Relaxed structures from a DFT study of a vacancy of Ga next to interstitial H in GaN (P63mc)

They can include metastable forms and reference structures, such as a clean host or a free molecule. Learned potentials proposed many of the starting structures, and made any amorphous part.

A periodic cell (Ga149HN150, net moment 2 μB), relaxed in DD-r2SCAN (18.4% exact exchange):
300
Lattice="15.8551 0 0 -7.9275 13.7309 0 0 0 15.4707" pbc="T T T"
Ga 0 1.831 0
Ga 3.17 1.831 0
Ga 6.342 1.831 0
Ga 9.512 1.831 0
Ga 12.684 1.83 0
Ga 4.756 4.577 0
Ga 7.927 4.577 0
Ga 11.097 4.576 0
Ga 6.341 7.323 0
Ga 9.511 7.323 0
Ga -4.758 10.07 0.001
Ga 4.756 10.069 0
Ga 7.926 10.07 0
Ga -6.343 12.816 0
Ga -3.172 12.817 0
Ga 0 12.816 0
Ga 3.171 12.816 0
Ga 6.341 12.816 0
N 0 1.829 1.945
N 3.171 1.83 1.946
N 6.342 1.831 1.945
N 9.512 1.831 1.945
N 12.683 1.829 1.945
N -1.587 4.575 1.945
N 1.586 4.575 1.945
N 4.757 4.576 1.945
N 7.927 4.577 1.945
N 11.097 4.576 1.945
N -3.174 7.323 1.945
N -0.001 7.323 1.935
N 3.173 7.323 1.945
N 6.342 7.323 1.946
N 9.511 7.324 1.945
N -4.76 10.071 1.945
N -1.588 10.072 1.945
N 1.587 10.071 1.945
N 4.758 10.07 1.945
N 7.926 10.07 1.945
N -6.343 12.816 1.945
N -3.173 12.817 1.945
N 0 12.817 1.945
N 3.172 12.816 1.945
N 6.342 12.815 1.945
Ga 1.585 0.915 2.578
Ga 4.756 0.916 2.578
Ga 7.927 0.916 2.578
Ga 11.098 0.915 2.578
Ga 14.269 0.915 2.578
Ga 0 3.661 2.572
Ga 3.171 3.662 2.576
Ga 6.342 3.661 2.578
Ga 9.512 3.661 2.578
Ga 12.683 3.661 2.574
Ga -1.585 6.409 2.566
Ga 1.583 6.409 2.567
Ga 4.756 6.408 2.576
Ga 7.927 6.407 2.578
Ga 11.096 6.407 2.574
Ga -3.173 9.155 2.57
Ga -0.001 9.152 2.566
Ga 3.172 9.154 2.572
Ga 6.342 9.154 2.578
Ga 9.511 9.154 2.578
Ga -4.758 11.901 2.578
Ga -1.586 11.902 2.574
Ga 1.585 11.901 2.574
Ga 4.756 11.9 2.578
Ga 7.927 11.9 2.578
N 1.585 0.915 4.523
N 4.756 0.916 4.523
N 7.927 0.916 4.524
N 11.098 0.915 4.523
N 14.269 0.915 4.523
N 0.001 3.659 4.518
N 3.172 3.661 4.522
N 6.342 3.661 4.524
N 9.513 3.661 4.524
N 12.681 3.66 4.52
N -1.587 6.407 4.519
N 1.586 6.407 4.519
N 4.757 6.407 4.522
N 7.927 6.407 4.523
N 11.095 6.406 4.52
N -3.175 9.156 4.515
N -0.001 9.155 4.519
N 3.174 9.153 4.518
N 6.342 9.154 4.523
N 9.511 9.154 4.523
N -4.758 11.901 4.523
N -1.586 11.904 4.52
N 1.585 11.903 4.52
N 4.756 11.9 4.523
N 7.927 11.9 4.523
Ga -1.586 4.571 5.141
Ga 1.586 4.575 5.149
Ga -3.177 7.326 5.141
Ga 0 7.323 5.136
Ga 3.173 7.324 5.149
Ga -1.591 10.073 5.141
Ga 1.59 10.072 5.141
Ga 0 1.83 5.155
Ga 3.171 1.831 5.155
Ga 6.342 1.831 5.156
Ga 9.513 1.831 5.156
Ga 12.683 1.83 5.155
Ga 4.757 4.576 5.155
Ga 7.927 4.577 5.156
Ga 11.098 4.577 5.155
Ga 6.342 7.323 5.155
Ga 9.511 7.323 5.155
Ga -4.759 10.07 5.154
Ga 4.757 10.07 5.155
Ga 7.927 10.07 5.156
Ga -6.343 12.816 5.156
Ga -3.172 12.817 5.155
Ga 0 12.816 5.155
Ga 3.171 12.816 5.155
Ga 6.342 12.815 5.156
N 0 1.831 7.101
N 3.17 1.831 7.101
N 6.342 1.83 7.102
N 9.513 1.831 7.102
N 12.684 1.831 7.101
N -1.583 4.571 7.086
N 1.585 4.577 7.097
N 4.757 4.577 7.101
N 7.928 4.577 7.102
N 11.101 4.578 7.102
N -3.177 7.328 7.086
N 0 7.323 7.1
N 3.17 7.323 7.097
N 6.341 7.323 7.101
N 9.512 7.324 7.101
N -4.759 10.07 7.1
N -1.593 10.071 7.086
N 1.591 10.07 7.086
N 4.757 10.069 7.101
N 7.926 10.07 7.101
N -6.343 12.816 7.101
N -3.172 12.816 7.101
N 0 12.813 7.102
N 3.171 12.815 7.101
N 6.342 12.815 7.101
Ga 1.586 0.915 7.734
Ga 4.756 0.916 7.734
Ga 7.928 0.914 7.735
Ga 11.099 0.915 7.734
Ga 14.269 0.915 7.734
Ga 0.001 3.661 7.731
Ga 3.172 3.661 7.733
Ga 6.343 3.661 7.735
Ga 9.514 3.662 7.735
Ga 12.686 3.661 7.733
Ga -1.586 6.409 7.681
Ga 1.586 6.407 7.714
Ga 4.757 6.407 7.733
Ga 7.927 6.407 7.734
Ga 11.098 6.41 7.734
Ga -3.174 9.155 7.729
Ga -0.002 9.153 7.681
Ga 3.172 9.153 7.731
Ga 6.342 9.154 7.734
Ga 9.511 9.154 7.734
Ga -4.758 11.901 7.734
Ga -1.588 11.9 7.734
Ga 1.587 11.898 7.733
Ga 4.756 11.9 7.734
Ga 7.927 11.9 7.735
N -1.791 6.29 9.599
N -0.001 9.39 9.599
N 1.587 0.915 9.679
N 4.757 0.918 9.679
N 7.928 0.914 9.68
N 11.098 0.916 9.678
N 14.27 0.914 9.68
N 0.005 3.656 9.677
N 3.173 3.66 9.678
N 6.343 3.661 9.68
N 9.514 3.662 9.68
N 12.682 3.653 9.679
N 1.645 6.373 9.655
N 4.758 6.406 9.678
N 7.925 6.406 9.679
N 11.089 6.41 9.68
N -3.181 9.159 9.676
N 3.178 9.152 9.677
N 6.343 9.152 9.679
N 9.509 9.154 9.679
N -4.759 11.903 9.679
N -1.592 11.907 9.68
N 1.591 11.906 9.679
N 4.757 11.9 9.68
N 7.927 11.9 9.68
H 0.833 6.842 10.059
Ga 0.002 1.822 10.316
Ga 3.173 1.83 10.316
Ga 6.343 1.831 10.314
Ga 9.512 1.831 10.314
Ga 12.682 1.824 10.317
Ga -1.575 4.53 10.347
Ga 1.587 4.552 10.332
Ga 4.759 4.575 10.316
Ga 7.928 4.576 10.314
Ga 11.099 4.577 10.316
Ga 3.193 7.334 10.332
Ga 6.343 7.322 10.316
Ga 9.504 7.324 10.317
Ga -3.206 7.355 10.347
Ga -4.768 10.076 10.317
Ga -1.63 10.083 10.347
Ga 1.631 10.083 10.347
Ga 4.764 10.071 10.316
Ga 7.926 10.07 10.315
Ga -6.344 12.816 10.315
Ga -3.177 12.823 10.317
Ga 0 12.814 10.316
Ga 3.176 12.82 10.317
Ga 6.343 12.815 10.315
N 0 1.83 12.259
N 3.171 1.832 12.259
N 6.342 1.831 12.258
N 9.513 1.831 12.258
N 12.683 1.83 12.26
N -1.586 4.57 12.268
N 1.588 4.573 12.261
N 4.758 4.576 12.259
N 7.928 4.577 12.258
N 11.098 4.577 12.259
N -3.18 7.327 12.268
N -0.002 7.324 12.286
N 3.176 7.323 12.261
N 6.341 7.322 12.259
N 9.51 7.323 12.26
N -4.759 10.07 12.26
N -1.594 10.075 12.268
N 1.591 10.073 12.268
N 4.757 10.069 12.259
N 7.926 10.07 12.259
N -6.343 12.816 12.259
N -3.172 12.817 12.26
N 0 12.815 12.259
N 3.171 12.816 12.26
N 6.341 12.816 12.259
Ga 1.586 0.916 12.893
Ga 4.756 0.917 12.894
Ga 7.927 0.915 12.893
Ga 11.098 0.915 12.894
Ga 14.269 0.916 12.894
Ga 0.003 3.664 12.9
Ga 3.171 3.665 12.896
Ga 6.342 3.661 12.893
Ga 9.513 3.661 12.893
Ga 12.683 3.663 12.898
Ga -1.549 6.431 12.861
Ga 1.548 6.429 12.867
Ga 4.753 6.406 12.896
Ga 7.926 6.407 12.894
Ga 11.098 6.406 12.898
Ga -0.002 9.11 12.861
Ga 3.17 9.15 12.9
Ga -3.173 9.154 12.905
Ga 6.341 9.153 12.893
Ga 9.511 9.154 12.894
Ga -4.757 11.901 12.894
Ga -1.585 11.901 12.898
Ga 1.584 11.899 12.898
Ga 4.756 11.9 12.894
Ga 7.927 11.9 12.893
N 1.585 0.915 14.838
N 4.756 0.916 14.838
N 7.927 0.916 14.837
N 11.098 0.915 14.838
N 14.269 0.915 14.838
N 0 3.66 14.842
N 3.173 3.66 14.839
N 6.342 3.661 14.837
N 9.512 3.661 14.837
N 12.681 3.659 14.84
N -1.596 6.403 14.836
N 1.593 6.403 14.838
N 4.759 6.407 14.839
N 7.926 6.407 14.838
N 11.094 6.407 14.84
N -3.174 9.155 14.844
N -0.001 9.165 14.836
N 3.172 9.154 14.842
N 6.342 9.154 14.838
N 9.511 9.154 14.838
N -4.758 11.901 14.838
N -1.587 11.904 14.84
N 1.586 11.903 14.84
N 4.757 11.9 14.838
N 7.927 11.9 14.837
Ga -0.002 7.324 15.442
Ga -1.587 4.582 15.466
Ga 1.587 4.582 15.467
Ga -3.169 7.319 15.467
Ga 3.167 7.319 15.467
Ga -1.581 10.069 15.467
Ga 1.58 10.068 15.466

A periodic cell (Ga149HN150, charge -1, net moment 1 μB), relaxed in DD-r2SCAN (18.4% exact exchange):
300
Lattice="15.8551 0 0 -7.9275 13.7309 0 0 0 15.4707" pbc="T T T"
Ga 0 1.831 0.002
Ga 3.172 1.829 0.001
Ga 6.343 1.829 -0.001
Ga 9.511 1.829 -0.001
Ga 12.682 1.828 0.001
Ga -1.589 4.579 0.001
Ga 1.589 4.579 0.003
Ga 4.757 4.577 0
Ga 7.927 4.577 0
Ga 11.097 4.577 0
Ga 6.341 7.323 -0.001
Ga 9.512 7.324 -0.001
Ga 7.927 10.069 -0.001
Ga -6.342 12.815 0
Ga 6.34 12.814 0
N 0 1.828 1.947
N 3.171 1.83 1.947
N 6.342 1.831 1.945
N 9.512 1.831 1.945
N 12.683 1.829 1.946
N -1.587 4.571 1.949
N 1.587 4.572 1.95
N 4.758 4.576 1.946
N 7.927 4.577 1.946
N 11.096 4.576 1.945
N -3.177 7.324 1.945
N -0.001 7.322 1.926
N 3.176 7.324 1.946
N 6.343 7.324 1.945
N 9.51 7.324 1.945
N -4.761 10.072 1.942
N -1.589 10.072 1.937
N 1.588 10.072 1.938
N 4.758 10.071 1.942
N 7.927 10.07 1.945
N -6.343 12.816 1.945
N -3.173 12.817 1.942
N 0 12.817 1.939
N 3.171 12.816 1.942
N 6.342 12.816 1.945
Ga 1.586 0.915 2.579
Ga 4.757 0.914 2.578
Ga 7.927 0.913 2.578
Ga 11.097 0.913 2.578
Ga 14.269 0.915 2.579
Ga 0 3.66 2.576
Ga 3.171 3.661 2.58
Ga 6.342 3.661 2.579
Ga 9.512 3.661 2.579
Ga 12.683 3.661 2.577
Ga -1.582 6.411 2.563
Ga 1.581 6.411 2.564
Ga 4.756 6.409 2.578
Ga 7.927 6.408 2.579
Ga 11.097 6.408 2.575
Ga -3.171 9.157 2.569
Ga -0.001 9.151 2.558
Ga 3.17 9.155 2.572
Ga 6.341 9.155 2.577
Ga 9.513 9.155 2.577
Ga -4.756 11.9 2.577
Ga -1.585 11.899 2.572
Ga 1.584 11.898 2.572
Ga 4.755 11.9 2.577
Ga 7.927 11.9 2.578
N 1.585 0.916 4.525
N 4.756 0.916 4.523
N 7.927 0.915 4.523
N 11.098 0.916 4.523
N 14.269 0.916 4.524
N 0.001 3.66 4.521
N 3.172 3.662 4.525
N 6.342 3.662 4.525
N 9.512 3.662 4.525
N 12.68 3.66 4.522
N -1.587 6.409 4.513
N 1.586 6.409 4.514
N 4.758 6.407 4.523
N 7.927 6.408 4.524
N 11.094 6.407 4.52
N -3.175 9.158 4.511
N -0.001 9.157 4.504
N 3.174 9.155 4.514
N 6.342 9.155 4.523
N 9.511 9.155 4.522
N -4.757 11.902 4.521
N -1.586 11.904 4.515
N 1.585 11.903 4.515
N 4.756 11.901 4.522
N 7.927 11.901 4.524
Ga -1.586 4.577 5.143
Ga -3.174 7.329 5.141
Ga 0 7.332 5.142
Ga 3.17 7.327 5.149
Ga -1.585 10.07 5.149
Ga 1.584 10.069 5.15
Ga 0 1.832 5.158
Ga 3.172 1.832 5.159
Ga 6.342 1.83 5.158
Ga 9.512 1.83 5.158
Ga 12.682 1.831 5.158
Ga 1.585 4.581 5.152
Ga 4.757 4.578 5.159
Ga 7.927 4.577 5.158
Ga 11.098 4.578 5.158
Ga 6.341 7.325 5.158
Ga 9.512 7.325 5.157
Ga -4.755 10.071 5.156
Ga 4.753 10.07 5.156
Ga 7.927 10.07 5.158
Ga -6.342 12.816 5.158
Ga -3.168 12.814 5.158
Ga -0.001 12.812 5.158
Ga 3.167 12.814 5.158
Ga 6.34 12.816 5.158
N 0 1.834 7.103
N 3.17 1.834 7.103
N 6.342 1.832 7.102
N 9.512 1.832 7.102
N 12.684 1.833 7.102
N -1.584 4.575 7.086
N 1.585 4.582 7.097
N 4.757 4.578 7.103
N 7.928 4.578 7.103
N 11.1 4.58 7.104
N -3.178 7.33 7.082
N 0 7.331 7.084
N 3.171 7.325 7.093
N 6.341 7.325 7.102
N 9.512 7.325 7.102
N -4.761 10.072 7.099
N -1.596 10.072 7.077
N 1.593 10.071 7.078
N 4.758 10.071 7.099
N 7.926 10.071 7.102
N -6.344 12.818 7.102
N -3.172 12.818 7.1
N -0.001 12.813 7.1
N 3.17 12.817 7.099
N 6.342 12.818 7.102
Ga 1.586 0.918 7.736
Ga 4.756 0.915 7.737
Ga 7.927 0.909 7.738
Ga 11.098 0.913 7.737
Ga 14.269 0.917 7.736
Ga 0 3.668 7.732
Ga 3.168 3.666 7.737
Ga 6.341 3.661 7.737
Ga 9.514 3.662 7.737
Ga 12.688 3.666 7.735
Ga -1.575 6.424 7.68
Ga 1.575 6.423 7.714
Ga 4.752 6.412 7.736
Ga 7.927 6.41 7.736
Ga 11.103 6.414 7.736
Ga -3.165 9.16 7.731
Ga 3.163 9.159 7.734
Ga 6.339 9.157 7.737
Ga 9.514 9.157 7.737
Ga -4.755 11.902 7.735
Ga -1.585 11.889 7.744
Ga 1.584 11.888 7.744
Ga 4.753 11.901 7.736
Ga 7.927 11.902 7.736
Ga -0.002 9.167 7.777
N -1.798 6.283 9.59
N -0.001 9.246 9.63
N 1.586 0.918 9.681
N 4.751 0.924 9.681
N 7.927 0.918 9.68
N 11.1 0.92 9.68
N 14.27 0.917 9.682
N 0.004 3.658 9.679
N 3.167 3.668 9.681
N 6.341 3.663 9.682
N 9.514 3.664 9.682
N 12.682 3.656 9.681
N 1.639 6.379 9.654
N 4.756 6.409 9.68
N 7.924 6.409 9.68
N 11.09 6.413 9.681
N -3.178 9.166 9.673
N 3.176 9.159 9.675
N 6.341 9.157 9.681
N 9.511 9.158 9.681
N -4.762 11.907 9.679
N -1.603 11.917 9.681
N 1.601 11.915 9.681
N 4.76 11.905 9.68
N 7.927 11.903 9.681
H 0.838 6.906 10.016
Ga 0.002 1.827 10.318
Ga 3.171 1.836 10.316
Ga 6.342 1.829 10.313
Ga 9.512 1.829 10.313
Ga 12.681 1.826 10.318
Ga -1.573 4.536 10.349
Ga 1.58 4.57 10.335
Ga 4.755 4.58 10.316
Ga 7.927 4.578 10.314
Ga 11.1 4.582 10.315
Ga 3.181 7.345 10.326
Ga 6.339 7.326 10.314
Ga 9.507 7.328 10.316
Ga -3.193 7.366 10.34
Ga -1.541 10.039 10.301
Ga 1.541 10.039 10.3
Ga -4.752 10.078 10.313
Ga 4.748 10.073 10.313
Ga 7.926 10.071 10.315
Ga -6.342 12.817 10.315
Ga -3.17 12.818 10.314
Ga -0.001 12.801 10.304
Ga 3.168 12.815 10.315
Ga 6.341 12.815 10.315
N 0 1.83 12.262
N 3.172 1.83 12.261
N 6.342 1.831 12.259
N 9.513 1.831 12.259
N 12.682 1.829 12.262
N -1.589 4.563 12.271
N 1.59 4.567 12.266
N 4.758 4.576 12.26
N 7.927 4.577 12.259
N 11.098 4.577 12.26
N -3.178 7.324 12.266
N 3.176 7.32 12.261
N 6.342 7.322 12.259
N 9.511 7.323 12.26
N -4.758 10.071 12.259
N -1.589 10.071 12.255
N 1.588 10.07 12.254
N 4.757 10.069 12.259
N 7.926 10.07 12.26
N -6.343 12.816 12.26
N -3.173 12.818 12.261
N 0 12.816 12.254
N 3.172 12.817 12.261
N 6.342 12.816 12.26
N 0.002 7.296 12.352
Ga -0.001 9.096 12.835
Ga 1.587 0.916 12.893
Ga 4.757 0.913 12.892
Ga 7.927 0.909 12.888
Ga 11.096 0.912 12.893
Ga 14.269 0.916 12.894
Ga 0.003 3.665 12.902
Ga 3.171 3.663 12.897
Ga 6.342 3.661 12.892
Ga 9.513 3.661 12.892
Ga 12.682 3.661 12.899
Ga -1.549 6.425 12.873
Ga 1.551 6.423 12.881
Ga 4.751 6.409 12.894
Ga 7.926 6.409 12.893
Ga 11.102 6.409 12.895
Ga -3.159 9.157 12.89
Ga 3.158 9.153 12.886
Ga 6.338 9.154 12.891
Ga 9.515 9.155 12.891
Ga -4.754 11.9 12.891
Ga -1.582 11.888 12.881
Ga 1.581 11.886 12.881
Ga 4.753 11.898 12.891
Ga 7.927 11.9 12.892
N 1.586 0.915 14.839
N 4.757 0.916 14.838
N 7.927 0.916 14.835
N 11.097 0.915 14.838
N 14.269 0.914 14.839
N 0 3.659 14.845
N 3.175 3.656 14.841
N 6.343 3.661 14.838
N 9.511 3.661 14.838
N 12.679 3.656 14.842
N 4.762 6.406 14.839
N 7.927 6.407 14.838
N 11.092 6.406 14.839
N -3.174 9.154 14.838
N -0.001 9.165 14.833
N 3.173 9.153 14.836
N 6.343 9.154 14.837
N 9.511 9.154 14.837
N -4.758 11.901 14.837
N -1.588 11.904 14.832
N 1.587 11.903 14.832
N 4.757 11.9 14.837
N 7.927 11.9 14.838
N -1.605 6.395 14.85
N 1.604 6.395 14.854
Ga -0.001 7.323 15.424
Ga -3.17 7.32 15.467
Ga 3.17 7.321 15.469
Ga -4.755 10.069 15.467
Ga -1.578 10.067 15.457
Ga 1.577 10.065 15.456
Ga 4.753 10.067 15.466
Ga -3.169 12.813 15.466
Ga 0 12.812 15.462
Ga 3.168 12.813 15.466

A periodic cell (Ga149HN150, charge -2), relaxed in DD-r2SCAN (18.4% exact exchange):
300
Lattice="15.8551 0 0 -7.9275 13.7309 0 0 0 15.4707" pbc="T T T"
Ga 12.682 1.83 0
Ga -1.589 4.577 0.002
Ga 11.098 4.577 0
Ga -3.173 7.321 0.002
Ga 9.511 7.323 0
Ga 7.925 10.068 -0.001
Ga -6.343 12.816 0
Ga 6.34 12.815 -0.001
N -0.001 1.827 1.944
N 3.171 1.829 1.944
N 6.342 1.831 1.945
N 9.512 1.831 1.946
N 12.683 1.829 1.947
N -1.588 4.57 1.949
N 1.585 4.57 1.941
N 4.758 4.576 1.939
N 7.927 4.577 1.946
N 11.097 4.576 1.947
N -3.178 7.325 1.949
N -0.001 7.323 1.915
N 3.176 7.325 1.937
N 6.343 7.324 1.942
N 9.511 7.323 1.947
N -4.761 10.071 1.944
N -1.592 10.073 1.941
N 1.589 10.074 1.937
N 4.759 10.071 1.939
N 7.927 10.07 1.945
N -6.343 12.815 1.946
N -3.173 12.817 1.944
N -0.001 12.818 1.939
N 3.172 12.817 1.942
N 6.342 12.815 1.945
Ga 1.585 0.916 2.578
Ga 4.756 0.915 2.579
Ga 7.926 0.913 2.579
Ga 11.098 0.914 2.58
Ga 14.269 0.916 2.579
Ga 0.001 3.662 2.575
Ga 3.17 3.663 2.574
Ga 6.339 3.663 2.579
Ga 9.512 3.662 2.58
Ga 12.685 3.662 2.581
Ga -1.578 6.412 2.561
Ga 1.58 6.412 2.555
Ga 4.753 6.409 2.573
Ga 7.925 6.409 2.58
Ga 11.099 6.409 2.581
Ga 0 9.148 2.555
Ga -3.171 9.155 2.575
Ga 3.169 9.153 2.568
Ga 6.339 9.153 2.577
Ga 9.513 9.154 2.579
Ga -4.756 11.9 2.578
Ga -1.585 11.899 2.574
Ga 1.584 11.898 2.573
Ga 4.754 11.899 2.577
Ga 7.926 11.9 2.579
N 1.585 0.915 4.522
N 4.756 0.916 4.522
N 7.927 0.915 4.524
N 11.098 0.916 4.524
N 14.269 0.915 4.524
N -0.002 3.659 4.516
N 3.174 3.661 4.516
N 6.341 3.662 4.524
N 9.512 3.662 4.525
N 12.682 3.661 4.525
N -1.584 6.409 4.51
N 1.587 6.408 4.5
N 4.759 6.406 4.515
N 7.928 6.408 4.524
N 11.097 6.407 4.525
N -3.175 9.154 4.516
N 0 9.156 4.5
N 3.174 9.156 4.507
N 6.342 9.154 4.521
N 9.512 9.154 4.524
N -4.757 11.901 4.522
N -1.585 11.904 4.516
N 1.585 11.904 4.515
N 4.756 11.901 4.521
N 7.927 11.9 4.524
Ga 0 1.834 5.159
Ga 3.171 1.835 5.16
Ga 6.341 1.831 5.16
Ga 9.512 1.829 5.161
Ga 12.684 1.832 5.161
Ga -1.582 4.582 5.152
Ga 1.585 4.583 5.151
Ga 4.752 4.58 5.162
Ga 7.925 4.577 5.161
Ga 11.099 4.578 5.161
Ga -3.165 7.324 5.152
Ga 0.008 7.328 5.153
Ga 3.167 7.324 5.15
Ga 6.337 7.322 5.161
Ga 9.514 7.323 5.161
Ga -4.754 10.069 5.159
Ga -1.581 10.067 5.151
Ga 1.584 10.066 5.15
Ga 4.751 10.067 5.158
Ga 7.926 10.068 5.16
Ga -6.341 12.816 5.159
Ga -3.168 12.814 5.16
Ga 0 12.811 5.162
Ga 3.167 12.812 5.161
Ga 6.34 12.815 5.16
N -0.001 1.829 7.101
N 3.171 1.831 7.1
N 6.342 1.832 7.103
N 9.513 1.831 7.104
N 12.685 1.834 7.104
N -1.584 4.581 7.094
N 1.582 4.568 7.076
N 4.754 4.579 7.102
N 7.928 4.577 7.104
N 11.099 4.578 7.105
N -3.168 7.323 7.094
N 0.008 7.328 7.078
N 3.178 7.331 7.075
N 6.343 7.323 7.101
N 9.515 7.323 7.104
N -4.759 10.07 7.101
N -1.595 10.071 7.076
N 1.595 10.072 7.075
N 4.76 10.072 7.098
N 7.928 10.069 7.103
N -6.343 12.816 7.102
N -3.171 12.816 7.1
N 0 12.813 7.102
N 3.171 12.817 7.101
N 6.342 12.816 7.103
Ga 1.587 0.919 7.737
Ga 4.755 0.915 7.739
Ga 7.927 0.909 7.74
Ga 11.099 0.913 7.74
Ga 14.271 0.917 7.739
Ga 0.008 3.671 7.735
Ga 3.158 3.671 7.747
Ga 6.335 3.665 7.74
Ga 9.514 3.662 7.74
Ga 12.693 3.668 7.739
Ga -1.557 6.425 7.716
Ga 4.74 6.416 7.749
Ga 7.926 6.41 7.74
Ga 11.108 6.412 7.739
Ga 3.161 9.149 7.735
Ga -3.16 9.157 7.735
Ga 6.337 9.153 7.738
Ga 9.515 9.155 7.739
Ga -4.753 11.901 7.737
Ga -1.584 11.885 7.747
Ga 1.584 11.882 7.749
Ga 4.753 11.897 7.738
Ga 7.927 11.9 7.737
Ga 1.585 6.412 7.781
Ga 0.004 9.152 7.781
N 1.696 6.326 9.623
N -0.016 9.292 9.623
N 1.585 0.909 9.681
N 4.756 0.916 9.681
N 7.93 0.919 9.682
N 11.106 0.925 9.682
N 14.271 0.915 9.683
N 3.184 3.629 9.682
N 0.003 3.651 9.676
N 6.346 3.663 9.682
N 9.518 3.665 9.683
N 12.693 3.669 9.682
N -1.631 6.382 9.654
N 4.783 6.416 9.684
N 7.94 6.41 9.682
N 11.109 6.412 9.682
N -3.179 9.162 9.676
N 3.175 9.157 9.672
N 6.346 9.158 9.681
N 9.513 9.157 9.683
N -4.762 11.903 9.681
N -1.608 11.928 9.682
N 1.605 11.92 9.684
N 4.762 11.902 9.681
N 7.927 11.9 9.681
H -0.79 6.867 9.99
Ga 0.005 1.836 10.314
Ga 3.174 1.829 10.316
Ga 6.341 1.831 10.311
Ga 9.514 1.83 10.313
Ga 12.689 1.838 10.314
Ga -1.561 4.573 10.326
Ga 1.59 4.617 10.302
Ga 4.743 4.587 10.303
Ga 7.927 4.579 10.313
Ga 11.107 4.582 10.315
Ga -3.163 7.347 10.326
Ga 3.11 7.307 10.296
Ga 6.342 7.323 10.313
Ga 9.521 7.324 10.314
Ga 1.541 10.026 10.296
Ga -4.75 10.072 10.314
Ga -1.549 10.054 10.302
Ga 4.741 10.061 10.31
Ga 7.925 10.069 10.315
Ga -6.343 12.815 10.315
Ga -3.172 12.82 10.316
Ga 0.001 12.799 10.303
Ga 3.171 12.816 10.313
Ga 6.34 12.815 10.315
N -0.001 1.828 12.261
N 3.172 1.825 12.264
N 6.342 1.831 12.259
N 9.513 1.832 12.26
N 12.683 1.83 12.261
N -1.591 4.568 12.263
N 1.588 4.564 12.258
N 4.757 4.576 12.256
N 7.928 4.577 12.26
N 11.097 4.576 12.262
N -3.182 7.323 12.263
N 3.174 7.323 12.255
N 6.346 7.324 12.261
N 9.512 7.323 12.261
N -4.76 10.07 12.261
N -1.596 10.079 12.258
N 1.586 10.073 12.255
N 4.757 10.07 12.258
N 7.927 10.07 12.261
N -6.344 12.815 12.262
N -3.176 12.82 12.264
N -0.001 12.818 12.256
N 3.173 12.819 12.261
N 6.342 12.815 12.261
N -0.021 7.311 12.407
Ga 1.543 6.427 12.841
Ga -0.005 9.108 12.841
Ga 1.585 0.917 12.891
Ga 4.756 0.915 12.892
Ga 7.927 0.911 12.886
Ga 11.098 0.913 12.891
Ga 14.27 0.917 12.891
Ga 0.005 3.672 12.887
Ga 3.164 3.667 12.883
Ga 6.337 3.664 12.886
Ga 9.513 3.662 12.891
Ga 12.688 3.664 12.893
Ga -1.56 6.423 12.886
Ga 4.742 6.412 12.878
Ga 7.925 6.409 12.891
Ga 11.102 6.41 12.893
Ga 3.155 9.145 12.875
Ga -3.16 9.154 12.887
Ga 6.336 9.153 12.888
Ga 9.514 9.154 12.891
Ga -4.755 11.899 12.891
Ga -1.585 11.892 12.883
Ga 1.582 11.886 12.878
Ga 4.752 11.896 12.888
Ga 7.926 11.9 12.892
N 1.584 0.913 14.839
N 4.757 0.916 14.84
N 7.927 0.917 14.836
N 11.097 0.916 14.838
N 14.268 0.914 14.838
N -0.003 3.658 14.839
N 3.175 3.655 14.835
N 6.343 3.661 14.836
N 9.511 3.661 14.839
N 12.678 3.655 14.84
N 1.604 6.394 14.842
N 4.762 6.407 14.832
N 7.927 6.407 14.838
N 11.09 6.406 14.84
N -3.176 9.154 14.839
N -0.003 9.177 14.842
N 3.172 9.155 14.832
N 6.343 9.155 14.836
N 9.51 9.154 14.838
N -4.759 11.901 14.839
N -1.59 11.907 14.835
N 1.587 11.907 14.832
N 4.757 11.901 14.836
N 7.926 11.9 14.839
N -1.615 6.391 14.862
Ga 0 7.324 15.404
Ga -0.001 1.834 15.468
Ga 3.171 1.832 15.468
Ga 6.342 1.831 15.468
Ga 9.512 1.83 15.469
Ga 1.588 4.583 15.461
Ga 4.754 4.579 15.462
Ga 7.926 4.577 15.469
Ga 3.166 7.319 15.456
Ga 6.338 7.322 15.465
Ga -4.755 10.068 15.468
Ga -1.58 10.069 15.461
Ga 1.578 10.068 15.456
Ga 4.75 10.066 15.463
Ga -3.17 12.815 15.468
Ga 0 12.813 15.462
Ga 3.168 12.814 15.465
